Relaxed point defects in Bi4Te5S (Cm)

Each is one defect in a periodic cell, named by the atoms that it adds and removes. Nearby atoms may have rearranged, and its site needn't be the most stable one. Unless it was free, the lattice is the bulk crystal's, which may come from another functional.

One S vacancy (Bi20S4Te25, charge +2), relaxed in r2SCAN+rVV10:
49
Lattice="-0.8984 -8.6692 7.4359 -10.4438 6.5019 0.0324 -9.5454 -6.5019 -7.4035" pbc="T T T"
Te -14.191 -4.347 -6.68
Te -18.268 -2.115 -5.816
Te -11.698 -2.145 -5.077
Te -11.746 -6.456 -5.048
Bi -16.184 -4.404 -4.396
Bi -16.111 0.04 -4.347
Bi -10.132 -4.344 -3.565
Bi -10.215 -8.644 -3.52
Te -14.612 -6.52 -2.901
Te -14.577 -2.191 -2.936
Te -14.592 2.166 -2.855
Te -8.169 -6.505 -2.164
Te -8.153 -2.17 -2.162
Te -18.636 -4.309 -2.128
S -11.808 -8.676 -1.315
S -11.736 -4.361 -1.299
S -11.737 4.405 -1.229
Bi -16.758 -6.509 -0.656
Bi -6.303 -4.339 -0.668
Bi -16.668 -2.192 -0.721
Bi -6.314 -0.023 -0.671
Bi -10.585 -6.527 -0.058
Bi -10.555 -15.038 0.02
Bi -10.543 -10.852 -0.047
Bi -10.414 -2.403 0.135
Bi -10.413 2.46 0.162
Te -4.643 -6.516 0.724
Te -15.077 -4.363 0.749
Te -4.656 -2.173 0.738
Te -15.086 -8.66 0.753
Te -8.722 -8.679 1.541
Te -8.684 -12.984 1.57
Te -8.762 -4.38 1.575
Te -8.684 -0.019 1.558
Te -2.179 -4.286 2.349
Te -12.595 -6.491 2.359
Te -12.607 -2.186 2.398
Bi -6.614 -10.857 3.047
Bi -6.646 -2.151 3.056
Bi -6.475 -6.552 3.153
Bi -10.877 -8.69 3.606
Bi -11.044 -0.001 3.854
Bi -11.071 -4.341 3.956
Te -5.016 -4.325 4.533
Te -5.009 -8.724 4.554
Te -9.054 -6.475 5.294
Te -9.088 -2.151 5.278
S -2.233 -6.472 6.06
Bi -7.184 -4.347 6.733

One S vacancy (Bi20S4Te25, charge -2), relaxed in r2SCAN+rVV10:
49
Lattice="-0.8984 -8.6692 7.4359 -10.4438 6.5019 0.0324 -9.5454 -6.5019 -7.4035" pbc="T T T"
Te -14.133 -4.321 -6.677
Te -18.154 -2.212 -5.859
Te -11.665 -6.483 -5.068
Te -11.711 -2.078 -4.983
Bi -16.302 -0.057 -4.4
Bi -16.096 -4.297 -4.318
Bi -10.109 -8.706 -3.632
Bi -10.168 -4.287 -3.496
Bi -10.232 0.168 -3.464
Te -14.568 -6.53 -2.894
Te -14.609 -2.143 -2.858
Te -14.641 2.145 -2.916
Te -8.156 -6.475 -2.173
Te -18.582 -4.333 -2.149
Te -8.174 -2.108 -2.127
S -11.684 -8.65 -1.329
S -11.754 -4.358 -1.316
S -11.748 4.468 -1.338
Bi -6.3 -4.337 -0.691
Bi -6.231 -0.004 -0.723
Bi -16.721 -6.497 -0.628
Bi -16.823 -2.168 -0.588
Bi -10.741 1.291 -0.38
Bi -10.536 -6.402 0.005
Bi -10.508 6.437 -0.025
Bi -10.503 -10.741 0.062
Bi -10.606 -1.908 0.162
Te -4.65 -6.535 0.695
Te -4.579 -2.191 0.696
Te -15.065 -8.655 0.779
Te -15.103 -4.321 0.761
Te -8.67 -0.03 1.542
Te -8.634 -12.983 1.577
Te -8.666 -8.682 1.552
Te -8.616 -4.379 1.603
Te -2.107 -4.338 2.294
Te -12.617 -6.406 2.366
Te -12.619 -2.123 2.468
Bi -6.694 -6.468 3.045
Bi -6.552 -2.212 3.023
Bi -6.689 -10.847 3.068
Bi -11.069 0.052 3.941
Bi -11.059 -4.299 3.973
Te -5.044 -8.67 4.493
Te -5.027 -4.379 4.512
Te -9.014 -6.498 5.297
Te -9.01 -2.151 5.255
S -2.141 -6.478 6.136
Bi -7.148 -4.301 6.79

One S vacancy (Bi20S4Te25, charge +1, atomic moments summing to 0.6 μB), relaxed in r2SCAN+rVV10:
49
Lattice="-0.8984 -8.6692 7.4359 -10.4438 6.5019 0.0324 -9.5454 -6.5019 -7.4035" pbc="T T T"
Te -14.182 -4.341 -6.685
Te -18.247 -2.151 -5.851
Te -11.727 -6.471 -5.058
Te -11.709 -2.14 -5.042
Bi -16.191 -4.373 -4.376
Bi -16.156 0.001 -4.333
Bi -10.141 -4.342 -3.564
Bi -10.169 -0.018 -3.556
Bi -10.183 -8.656 -3.527
Te -14.607 -6.517 -2.901
Te -14.621 -2.187 -2.889
Te -14.607 2.157 -2.874
Te -8.167 -6.5 -2.16
Te -8.14 -2.167 -2.178
Te -18.619 -4.323 -2.14
S -11.775 -8.668 -1.315
S -11.718 -4.369 -1.292
S -11.719 4.395 -1.255
Bi -16.741 -6.517 -0.652
Bi -6.295 -4.337 -0.679
Bi -6.293 -0.005 -0.687
Bi -16.776 -2.198 -0.638
Bi -10.536 -15.049 0.009
Bi -10.527 -10.821 0.012
Bi -10.558 -6.544 -0.002
Bi -10.415 -2.348 0.052
Bi -10.417 2.388 0.078
Te -4.644 -6.518 0.697
Te -15.071 -4.356 0.737
Te -4.646 -2.168 0.724
Te -15.085 -8.671 0.763
Te -8.68 -0.015 1.535
Te -8.684 -12.988 1.571
Te -8.734 -8.688 1.605
Te -8.753 -4.348 1.558
Te -2.147 -4.295 2.321
Te -12.609 -6.499 2.396
Te -12.593 -2.17 2.364
Bi -6.611 -10.849 3.025
Bi -6.642 -2.143 3.043
Bi -6.496 -6.538 3.105
Bi -11.064 -4.336 3.918
Bi -11.038 -0.003 3.853
Te -5.009 -8.709 4.523
Te -5.014 -4.321 4.501
Te -9.033 -6.463 5.263
Te -9.069 -2.151 5.269
S -2.204 -6.473 6.067
Bi -7.165 -4.346 6.727

One S vacancy (Bi20S4Te25, charge -1, atomic moments summing to 0.7 μB), relaxed in r2SCAN+rVV10:
49
Lattice="-0.8984 -8.6692 7.4359 -10.4438 6.5019 0.0324 -9.5454 -6.5019 -7.4035" pbc="T T T"
Te -14.154 -4.326 -6.667
Te -18.199 -2.171 -5.861
Te -11.69 -6.479 -5.066
Te -11.703 -2.073 -4.926
Bi -16.234 -4.353 -4.395
Bi -16.25 -0.084 -4.344
Bi -10.116 -8.68 -3.594
Bi -10.162 -4.313 -3.544
Bi -10.309 0.084 -3.144
Te -14.63 -6.514 -2.912
Te -14.657 -2.201 -2.857
Te -14.624 2.123 -2.891
Te -8.161 -6.499 -2.149
Te -18.619 -4.343 -2.132
Te -8.144 -2.142 -2.146
S -11.705 -8.647 -1.309
S -11.723 -4.39 -1.282
S -11.694 4.374 -1.335
Bi -6.301 -4.337 -0.698
Bi -6.24 0.008 -0.703
Bi -16.73 -6.519 -0.647
Bi -16.829 -2.212 -0.594
Bi -10.522 2.191 -0.187
Bi -10.581 -2.188 -0.093
Bi -10.493 -15.074 0.001
Bi -10.523 -10.763 0.1
Bi -10.51 -6.544 0.068
Te -4.66 -6.535 0.695
Te -15.076 -4.356 0.75
Te -4.625 -2.176 0.714
Te -15.078 -8.678 0.783
Te -8.684 -0.021 1.505
Te -8.689 -12.99 1.588
Te -8.689 -8.721 1.603
Te -8.631 -4.394 1.583
Te -2.108 -4.324 2.263
Te -12.606 -2.145 2.342
Te -12.595 -6.515 2.463
Bi -6.598 -6.446 3.017
Bi -6.655 -2.165 2.997
Bi -6.6 -10.843 3.059
Bi -11.042 -4.311 3.849
Bi -11.021 0.003 3.829
Te -5.011 -8.699 4.503
Te -5.013 -4.326 4.482
Te -9.025 -6.473 5.255
Te -9.038 -2.151 5.267
S -2.155 -6.491 6.079
Bi -7.124 -4.325 6.745

One Te vacancy (Bi20S5Te24, charge +2), loosely relaxed in r2SCAN+rVV10:
49
Lattice="-0.8984 -8.6692 7.4359 -10.4438 6.5019 0.0324 -9.5454 -6.5019 -7.4035" pbc="T T T"
Bi -9.598 -6.479 -7.383
Te -14.154 -4.355 -6.676
Te -18.259 -2.186 -5.826
Te -11.763 -6.496 -5.097
Te -11.779 -2.162 -5.065
Bi -16.167 -4.373 -4.37
Bi -16.208 -0.011 -4.368
Bi -10.185 -4.361 -3.615
Bi -10.233 0.001 -3.625
Bi -10.217 -8.629 -3.54
Te -14.583 -6.529 -2.906
Te -14.621 -2.176 -2.901
Te -14.622 2.144 -2.918
Te -8.187 -6.489 -2.179
Te -8.245 -2.161 -2.197
Te -18.679 -4.332 -2.129
S -11.779 -8.62 -1.293
S -11.713 -4.287 -1.347
S -11.713 -0.024 -1.336
S -11.689 4.281 -1.28
Bi -16.703 -6.536 -0.652
Bi -6.311 -4.381 -0.695
Bi -16.703 -2.108 -0.637
Bi -6.154 -0.07 -0.605
Bi -10.413 -2.149 -0.171
Bi -10.52 -6.459 0.02
Bi -10.588 -10.755 0.065
Bi -10.532 2.159 0.111
Te -15.038 -4.294 0.724
Te -4.603 -2.241 0.738
Te -15.082 -8.679 0.758
Te -4.638 -6.523 0.752
Te -8.702 -12.996 1.541
Te -8.673 -4.339 1.547
Te -8.707 -8.675 1.554
Te -8.638 -0.016 1.57
Te -12.629 -6.439 2.38
Te -2.157 -4.365 2.42
Bi -6.571 -10.853 2.958
Bi -6.69 -6.482 3.041
Bi -6.628 -2.197 3.066
Bi -10.947 -4.477 4.031
Bi -10.909 0.128 4.069
Te -5.077 -8.671 4.45
Te -5.071 -4.371 4.52
Te -9.135 -6.478 5.268
Te -9.022 -2.166 5.299
S -2.167 -6.462 6.111
Bi -7.186 -4.334 6.782

One Te vacancy (Bi20S5Te24, charge -2), relaxed in r2SCAN+rVV10:
49
Lattice="-0.8984 -8.6692 7.4359 -10.4438 6.5019 0.0324 -9.5454 -6.5019 -7.4035" pbc="T T T"
Te -18.203 -2.165 -5.837
Te -11.727 -6.528 -5.064
Te -11.747 -2.168 -5.067
Bi -16.194 -4.407 -4.444
Bi -16.171 0.086 -4.343
Bi -10.135 -8.691 -3.562
Bi -10.194 -4.383 -3.581
Bi -10.21 -0.002 -3.5
Te -14.642 -6.541 -2.881
Te -14.648 -2.19 -2.947
Te -14.644 2.301 -2.904
Te -8.188 -6.494 -2.162
Te -18.59 -4.329 -2.13
Te -8.271 -2.199 -2.14
S -11.74 -8.68 -1.321
S -11.751 -4.364 -1.287
S -11.758 0.061 -1.31
S -11.679 4.333 -1.289
Bi -6.182 -0.182 -0.895
Bi -6.284 -4.369 -0.725
Bi -16.722 -2.223 -0.671
Bi -16.721 -6.459 -0.561
Bi -10.562 -10.85 -0.014
Bi -10.487 2.202 -0.032
Bi -10.426 -15.063 0.065
Bi -10.563 -6.476 0.05
Bi -10.543 -2.248 0.07
Te -4.598 -6.536 0.629
Te -4.627 2.047 0.622
Te -4.643 -2.225 0.709
Te -15.094 -8.684 0.758
Te -15.152 -4.302 0.852
Te -8.746 -4.329 1.538
Te -8.726 -12.965 1.605
Te -8.68 -8.662 1.586
Te -8.684 -0.037 1.595
Te -2.134 -4.329 2.344
Te -12.645 -6.466 2.411
Te -12.657 -2.129 2.49
Bi -6.484 -6.802 2.94
Bi -6.611 -2.251 3.057
Bi -6.523 -10.084 3.485
Bi -10.944 -0.007 3.817
Bi -11.032 -4.328 3.913
Te -5.031 -4.46 4.473
Te -9.039 -6.528 5.238
Te -9.042 -2.158 5.301
S -2.161 -6.47 6.112
Bi -7.149 -4.419 6.702

One Te vacancy (Bi20S5Te24, charge +1, atomic moments summing to 0.6 μB), loosely relaxed in r2SCAN+rVV10:
49
Lattice="-0.8984 -8.6692 7.4359 -10.4438 6.5019 0.0324 -9.5454 -6.5019 -7.4035" pbc="T T T"
Te -14.143 -4.355 -6.664
Te -18.239 -2.184 -5.822
Te -11.741 -6.511 -5.081
Te -11.757 -2.147 -5.055
Bi -16.166 -4.367 -4.36
Bi -16.188 -0.017 -4.361
Bi -10.178 -4.354 -3.6
Bi -10.21 0.035 -3.605
Bi -10.192 -8.678 -3.545
Te -14.578 -6.525 -2.892
Te -14.609 -2.176 -2.886
Te -14.617 2.152 -2.913
Te -8.193 -6.492 -2.175
Te -18.676 -4.394 -2.153
Te -8.256 -2.158 -2.175
S -11.755 -8.643 -1.297
S -11.712 -4.276 -1.323
S -11.697 -0.01 -1.317
S -11.692 4.318 -1.292
Bi -6.303 -4.386 -0.679
Bi -16.762 -2.174 -0.668
Bi -16.704 -6.524 -0.646
Bi -6.199 -0.01 -0.636
Bi -10.431 -2.142 -0.109
Bi -10.562 -10.785 0.042
Bi -10.52 -6.459 0.026
Bi -0.06 0.019 0.011
Bi -10.507 2.184 0.079
Te -4.672 -6.555 0.741
Te -4.618 -2.221 0.725
Te -15.068 -8.671 0.77
Te -15.046 -4.28 0.757
Te -8.696 -13.002 1.556
Te -8.713 -8.675 1.557
Te -8.675 -4.34 1.557
Te -8.64 -0.001 1.587
Te -12.621 -6.406 2.39
Te -2.149 -4.39 2.396
Bi -6.598 -10.852 2.982
Bi -6.684 -6.498 3.049
Bi -6.613 -2.189 3.056
Bi -11.021 -4.3 3.945
Bi -10.994 -0.043 3.964
Te -5.078 -8.684 4.472
Te -5.061 -4.371 4.516
Te -9.115 -6.435 5.259
Te -8.997 -2.163 5.317
S -2.164 -6.493 6.093
Bi -7.173 -4.342 6.779

One Te vacancy (Bi20S5Te24, charge -1, atomic moments summing to 0.7 μB), relaxed in r2SCAN+rVV10:
49
Lattice="-0.8984 -8.6692 7.4359 -10.4438 6.5019 0.0324 -9.5454 -6.5019 -7.4035" pbc="T T T"
Te -18.208 -2.167 -5.836
Te -11.722 -6.514 -5.068
Te -11.743 -2.164 -5.058
Bi -16.177 -4.371 -4.394
Bi -16.191 0.045 -4.349
Bi -10.142 -8.676 -3.557
Bi -10.19 -4.361 -3.57
Bi -10.196 -0.007 -3.511
Te -14.618 -6.528 -2.875
Te -14.624 -2.17 -2.906
Te -14.659 2.273 -2.905
Te -8.184 -6.489 -2.165
Te -8.215 -2.197 -2.176
Te -18.591 -4.32 -2.129
S -11.747 -8.673 -1.327
S -11.747 -4.346 -1.272
S -11.734 0.034 -1.297
S -11.674 4.339 -1.306
Bi -6.192 -0.101 -0.835
Bi -6.299 -4.354 -0.69
Bi -16.735 -6.484 -0.595
Bi -16.733 -2.17 -0.65
Bi -10.562 -10.839 -0.014
Bi -10.556 -6.474 0.03
Bi -10.514 2.21 -0.019
Bi -10.435 -15.073 0.053
Bi -10.523 -2.227 0.076
Te -4.639 -6.52 0.709
Te -4.639 -2.203 0.707
Te -4.631 2.08 0.657
Te -15.091 -8.677 0.759
Te -15.161 -4.282 0.879
Te -8.711 -12.979 1.588
Te -8.695 -8.667 1.561
Te -8.696 -4.357 1.555
Te -8.62 -0.017 1.555
Te -2.142 -4.327 2.343
Te -12.63 -6.475 2.402
Te -12.584 -2.142 2.424
Bi -6.576 -6.773 3.031
Bi -6.618 -2.224 3.055
Bi -6.64 -10.453 3.251
Bi -10.936 0.016 3.825
Bi -11.019 -4.35 3.905
Te -5.074 -4.461 4.472
Te -9.04 -6.524 5.257
Te -9.029 -2.149 5.292
S -2.142 -6.475 6.082
Bi -7.158 -4.386 6.729

One Bi vacancy (Bi19S5Te25, charge -3), relaxed in r2SCAN+rVV10:
49
Lattice="-0.8984 -8.6692 7.4359 -10.4438 6.5019 0.0324 -9.5454 -6.5019 -7.4035" pbc="T T T"
Te -14.163 -4.341 -6.67
Te -18.165 -2.206 -5.855
Te -11.62 -6.453 -5.059
Te -11.689 -2.16 -5.064
Bi -16.245 -4.29 -4.427
Bi -16.233 -0.006 -4.398
Bi -10.143 -8.582 -3.614
Bi -10.128 -4.394 -3.623
Bi -10.11 -0.028 -3.556
Te -14.654 -6.528 -2.865
Te -14.614 -2.186 -2.912
Te -14.641 2.125 -2.933
Te -8.128 -6.492 -2.164
Te -18.568 -4.311 -2.129
Te -8.123 -2.153 -2.131
S -11.819 4.102 -1.377
S -11.668 -8.63 -1.312
S -11.681 -4.307 -1.257
S -11.686 -0.026 -1.301
Bi -16.742 -6.501 -0.667
Bi -6.26 -0.042 -0.654
Bi -6.263 -4.323 -0.634
Bi -16.704 -2.177 -0.644
Bi -10.537 -10.844 -0.064
Bi -10.487 -6.457 0.023
Bi -10.55 2.239 -0.025
Bi -10.483 -2.157 0.078
Te -4.605 -6.521 0.735
Te -15.089 -8.682 0.752
Te -15.08 -4.349 0.761
Te -4.646 -2.182 0.763
Te -8.662 -13.05 1.56
Te -8.622 -8.646 1.586
Te -8.651 -4.36 1.572
Te -8.637 -0.03 1.581
Te -2.146 -4.279 2.326
Te -12.567 -6.514 2.356
Te -12.594 -2.14 2.449
Bi -6.748 -10.947 2.978
Bi -6.601 -6.553 3.083
Bi -6.783 -2.159 3.142
Bi -11.099 -4.361 4.011
Bi -11.08 0.051 3.99
Te -5.055 -8.721 4.518
Te -5.088 -4.323 4.495
Te -9.033 -6.508 5.271
Te -9.075 -2.175 5.314
S -2.24 -6.216 6.018
Bi -7.205 -4.334 6.754

One interstitial S atom (Bi20S6Te25, charge -2), relaxed in r2SCAN+rVV10:
51
Lattice="-0.8984 -8.6692 7.4359 -10.4438 6.5019 0.0324 -9.5454 -6.5019 -7.4035" pbc="T T T"
Te -14.159 -4.329 -6.666
Te -18.211 -2.201 -5.897
Te -11.694 -6.433 -5.036
Te -11.739 -2.085 -5.05
Bi -16.196 -4.323 -4.38
Bi -16.269 -0.037 -4.447
Bi -10.117 -8.683 -3.65
Bi -10.13 -4.253 -3.561
Bi -10.34 0.153 -3.44
Te -14.841 2.202 -3.048
Te -14.621 -6.503 -2.924
Te -14.653 -2.135 -2.91
S -11.844 2.132 -2.354
Te -8.122 -6.48 -2.322
Te -18.623 -4.316 -2.156
Te -8.171 -2.113 -2.126
S -11.719 -8.646 -1.418
S -11.706 -4.318 -1.349
S -11.646 -0.451 -1.038
S -11.686 4.743 -1.02
Bi -16.742 -6.51 -0.686
Bi -6.343 -4.338 -0.655
Bi -16.799 -2.154 -0.651
Bi -6.229 -0.029 -0.669
Bi -10.475 -6.508 -0.134
Bi -10.581 2.135 -0.053
Bi -10.516 -10.731 0.023
Bi -10.461 -14.968 0.105
Bi -10.426 -2.346 0.185
Te -15.075 -8.654 0.701
Te -4.644 -6.527 0.698
Te -15.147 -4.303 0.714
Te -4.616 -2.228 0.753
Te -8.751 -8.617 1.545
Te -8.597 -12.823 1.585
Te -8.627 -0.063 1.598
Te -8.529 -4.529 1.676
Te -12.543 -6.468 1.918
Te -2.186 -4.366 2.323
Te -12.617 -2.222 2.465
Bi -6.753 -10.755 3.008
Bi -6.666 -2.199 3.034
Bi -6.566 -6.536 3.082
Bi -11.041 -0.044 3.879
Bi -11.259 -4.51 4.06
Te -5.02 -4.365 4.513
Te -4.995 -8.74 4.562
Te -8.956 -6.535 5.304
Te -9.077 -2.215 5.254
S -2.168 -6.432 6.104
Bi -7.167 -4.352 6.733

One interstitial S atom (Bi20S6Te25, charge -1, atomic moments summing to 0.6 μB), loosely relaxed in r2SCAN+rVV10:
51
Lattice="-0.8984 -8.6692 7.4359 -10.4438 6.5019 0.0324 -9.5454 -6.5019 -7.4035" pbc="T T T"
Te -14.15 -4.324 -6.665
Te -18.228 -2.201 -5.901
Te -11.701 -6.444 -5.053
Te -11.742 -2.112 -5.038
Bi -16.206 -4.331 -4.384
Bi -16.272 -0.047 -4.445
Bi -10.128 -8.686 -3.646
Bi -10.137 -4.278 -3.558
Bi -10.345 0.123 -3.439
Te -14.806 2.156 -3.02
Te -14.62 -6.506 -2.928
Te -14.675 -2.158 -2.908
S -11.803 2.186 -2.37
Te -8.135 -6.491 -2.294
Te -18.628 -4.32 -2.154
Te -8.169 -2.104 -2.139
S -11.729 -8.667 -1.419
S -11.721 -4.347 -1.351
S -11.672 -0.43 -1.075
S -11.657 4.762 -1.059
Bi -16.724 -6.483 -0.675
Bi -6.345 -4.341 -0.657
Bi -6.223 -0.024 -0.675
Bi -16.807 -2.145 -0.643
Bi -10.525 -6.525 -0.112
Bi -10.513 -10.734 0.029
Bi -10.549 2.114 -0.032
Bi -10.459 -14.934 0.105
Bi -10.439 -2.345 0.156
Te -15.034 -8.635 0.703
Te -4.649 -6.521 0.694
Te -15.129 -4.293 0.711
Te -4.612 -2.224 0.736
Te -8.585 -12.825 1.597
Te -8.73 -8.631 1.581
Te -8.651 -0.069 1.575
Te -8.577 -4.527 1.671
Te -12.67 -6.567 1.924
Te -2.186 -4.365 2.315
Te -12.61 -2.219 2.44
Bi -6.717 -10.762 3.019
Bi -6.647 -2.207 3.039
Bi -6.568 -6.53 3.075
Bi -11.037 -0.026 3.871
Bi -11.183 -4.398 4.098
Te -5.019 -4.36 4.516
Te -4.988 -8.716 4.555
Te -8.957 -6.513 5.314
Te -9.073 -2.201 5.261
S -2.168 -6.416 6.1
Bi -7.162 -4.37 6.741

One interstitial Te atom (Bi20S5Te26, charge -2), loosely relaxed in r2SCAN+rVV10:
51
Lattice="-0.8984 -8.6692 7.4359 -10.4438 6.5019 0.0324 -9.5454 -6.5019 -7.4035" pbc="T T T"
Te -14.06 -4.411 -6.609
Te -9.778 -6.695 -6.299
Te -17.808 -2.429 -5.682
Te -11.639 -2.136 -4.975
Te -12.027 -6.527 -4.529
Bi -16.032 -4.375 -4.286
Bi -16.088 -0.045 -4.291
Bi -10.127 -8.724 -3.455
Bi -10.047 0.057 -3.512
Bi -10.158 -4.325 -3.396
Te -14.501 2.144 -2.909
Te -14.488 -2.212 -2.817
Te -14.529 -6.649 -2.63
Te -8.07 -6.495 -2.163
Te -8.135 -2.129 -2.192
Te -18.539 -4.384 -2.079
S -11.929 3.89 -1.664
S -12.032 -12.163 -1.411
S -11.647 0.152 -1.274
S -11.567 -8.651 -1.166
S -11.686 -4.267 -1.23
Bi -6.178 -4.276 -0.692
Bi -16.68 -2.208 -0.628
Bi -6.335 0.047 -0.605
Bi -16.748 -6.576 -0.517
Bi -10.421 -10.765 0.13
Bi -10.376 -6.425 0.054
Bi -10.468 -2.004 0.05
Bi -10.471 2.274 0.096
Te -4.592 -6.462 0.707
Te -4.611 -2.08 0.691
Te -15.002 -8.708 0.824
Te -15 -4.333 0.781
Te -8.641 -4.191 1.512
Te -8.586 -8.592 1.603
Te -8.728 0.038 1.647
Te -8.432 -12.923 1.735
Te -12.62 -2.104 2.239
Te -12.535 -6.491 2.281
Te -2.08 -4.322 2.358
Bi -6.608 -10.945 2.982
Bi -6.705 -6.343 2.958
Bi -6.655 -2.122 3.18
Bi -11.073 -4.353 3.816
Bi -11.194 -0.235 4.212
Te -5.255 -8.493 4.445
Te -5.052 -4.289 4.434
Te -9.037 -6.402 5.235
Te -8.941 -2.224 5.411
Bi -2.648 -8.544 6.154
Bi -7.073 -4.37 6.826

One interstitial Te atom (Bi20S5Te26, charge -1, atomic moments summing to 0.7 μB), loosely relaxed in r2SCAN+rVV10:
51
Lattice="-0.8984 -8.6692 7.4359 -10.4438 6.5019 0.0324 -9.5454 -6.5019 -7.4035" pbc="T T T"
Te -14.075 -4.366 -6.627
Te -9.871 -6.693 -6.278
Te -17.852 -2.41 -5.673
Te -11.657 -2.138 -4.993
Te -12.106 -6.491 -4.506
Bi -16.033 -4.339 -4.282
Bi -16.104 -0.049 -4.283
Bi -10.061 0.024 -3.521
Bi -10.139 -8.651 -3.44
Bi -10.189 -4.31 -3.379
Te -14.519 2.136 -2.908
Te -14.476 -2.193 -2.804
Te -14.578 -6.655 -2.619
Te -8.094 -6.488 -2.15
Te -8.147 -2.146 -2.157
Te -18.531 -4.313 -2.078
S -11.919 3.819 -1.677
S -11.867 -12.304 -1.537
S -11.595 -8.673 -1.169
S -11.696 -4.264 -1.2
S -11.634 0.102 -1.249
Bi -6.181 -4.292 -0.679
Bi -16.641 -2.163 -0.595
Bi -6.267 0.033 -0.614
Bi -16.794 -6.567 -0.503
Bi -10.452 2.265 0.048
Bi -10.413 -10.774 0.108
Bi -10.397 -6.447 0.071
Bi -10.448 -2.024 0.079
Te -4.575 -6.463 0.741
Te -15.044 -8.691 0.817
Te -15.023 -4.342 0.793
Te -4.63 -2.121 0.754
Te -8.617 -4.251 1.533
Te -8.602 -8.616 1.61
Te -8.666 0.053 1.601
Te -8.473 -12.94 1.742
Te -12.544 -6.521 2.29
Te -2.091 -4.257 2.311
Te -12.574 -2.091 2.355
Bi -6.644 -10.965 2.981
Bi -6.676 -6.37 3.003
Bi -6.695 -2.129 3.208
Bi -11.023 -4.405 3.805
Bi -11 0.088 3.924
Te -5.209 -8.555 4.483
Te -5.073 -4.283 4.466
Te -9.013 -6.446 5.256
Te -9.065 -2.178 5.412
Bi -2.525 -8.598 6.057
Bi -7.134 -4.341 6.821

One interstitial Bi atom (Bi21S5Te25, charge +5), relaxed in r2SCAN+rVV10:
51
Lattice="-0.8984 -8.6692 7.4359 -10.4438 6.5019 0.0324 -9.5454 -6.5019 -7.4035" pbc="T T T"
Te -14.224 -4.274 -6.644
Te -18.283 -2.249 -5.855
Te -11.818 -6.523 -5.052
Te -11.79 -2.144 -5.04
Bi -16.304 -0.285 -4.58
Bi -16.255 -4.38 -4.305
Bi -10.233 -8.821 -3.558
Bi -10.199 0.04 -3.63
Bi -10.195 -4.146 -3.452
Te -14.746 1.916 -3.171
Te -14.648 -2.25 -2.935
Te -14.655 -6.513 -2.771
Te -8.157 -6.516 -2.224
Te -8.296 -2.155 -2.194
Te -18.642 -4.305 -2.086
Bi -3.344 -2.299 -1.495
S -11.807 -8.663 -1.341
S -11.836 -4.301 -1.326
S -11.837 0.021 -1.304
S -11.274 4.34 -1.254
Bi -6.452 -4.554 -0.934
Bi -16.729 -2.2 -0.676
Bi -16.748 -6.497 -0.553
Bi -6.327 0.156 -0.588
Bi -10.603 -6.497 -0.071
Bi -10.587 -10.779 0.026
Bi -10.686 -2.074 -0.045
Bi -10.451 -14.932 0.104
Bi -10.435 1.909 0.118
Te -15.093 -8.734 0.707
Te -4.72 -6.444 0.682
Te -15.086 -4.319 0.77
Te -4.319 -1.639 1.292
Te -8.659 -4.327 1.445
Te -8.717 -12.958 1.617
Te -8.744 -8.672 1.555
Te -8.707 -0.131 1.585
Te -12.662 -6.459 2.29
Te -2.22 -4.416 2.37
Te -12.644 -2.144 2.395
Bi -6.737 -10.793 2.918
Bi -6.865 -6.326 2.864
Bi -6.701 -2.172 3.322
Bi -10.945 -4.341 3.586
Bi -11.066 -0.033 3.929
Te -5.145 -8.556 4.451
Te -5.138 -4.41 4.524
Te -9.068 -6.579 5.292
Te -9.073 -2.154 5.321
S -2.211 -6.483 6.126
Bi -7.234 -4.362 6.757

One interstitial Bi atom (Bi21S5Te25, charge +3), relaxed in r2SCAN+rVV10:
51
Lattice="-0.8984 -8.6692 7.4359 -10.4438 6.5019 0.0324 -9.5454 -6.5019 -7.4035" pbc="T T T"
Bi -9.599 -6.364 -7.308
Te -14.122 -4.402 -6.668
Te -18.124 -2.134 -5.775
Te -11.751 -2.114 -5.085
Te -11.747 -6.493 -5.029
Bi -16.156 -0.129 -4.416
Bi -16.079 -4.399 -4.341
Bi -10.153 0.053 -3.7
Bi -10.22 -4.299 -3.568
Bi -10.15 -8.627 -3.501
Te -14.823 2.243 -3.11
Te -14.556 -6.56 -2.851
Te -14.551 -2.199 -2.901
Te -8.214 -6.47 -2.213
Te -8.224 -2.102 -2.186
Te -18.61 -4.365 -2.147
S -11.765 -8.635 -1.328
S -11.791 -4.301 -1.309
S -11.552 0.134 -1.286
S -11.625 4.263 -1.192
Bi -6.566 -4.3 -0.756
Bi -16.817 -2.236 -0.797
Bi -6.305 0.001 -0.71
Bi -16.748 -6.532 -0.634
Bi -13.301 2.141 -0.541
Bi -10.604 -6.419 -0.053
Bi -10.51 -10.788 0.008
Bi -10.506 -2.22 0.086
Bi -10.003 2.139 0.207
Te -4.732 -6.571 0.651
Te -15.157 -4.296 0.728
Te -15.046 -8.685 0.758
Te -4.763 -2.184 0.757
Te -8.698 -8.598 1.499
Te -8.711 -12.989 1.568
Te -8.747 -4.338 1.564
Te -8.593 -0.131 1.643
Te -12.67 -6.452 2.325
Te -12.622 -2.177 2.409
Te -2.025 -4.384 2.455
Bi -6.801 -10.625 2.903
Bi -6.531 -6.445 3.107
Bi -6.618 -2.234 3.216
Bi -11.107 -4.381 3.878
Bi -10.989 -0.14 3.969
Te -5.072 -8.681 4.491
Te -4.95 -4.366 4.575
Te -8.985 -6.49 5.231
Te -9.047 -2.238 5.348
S -2.172 -6.511 6.13
Bi -7.097 -4.385 6.806
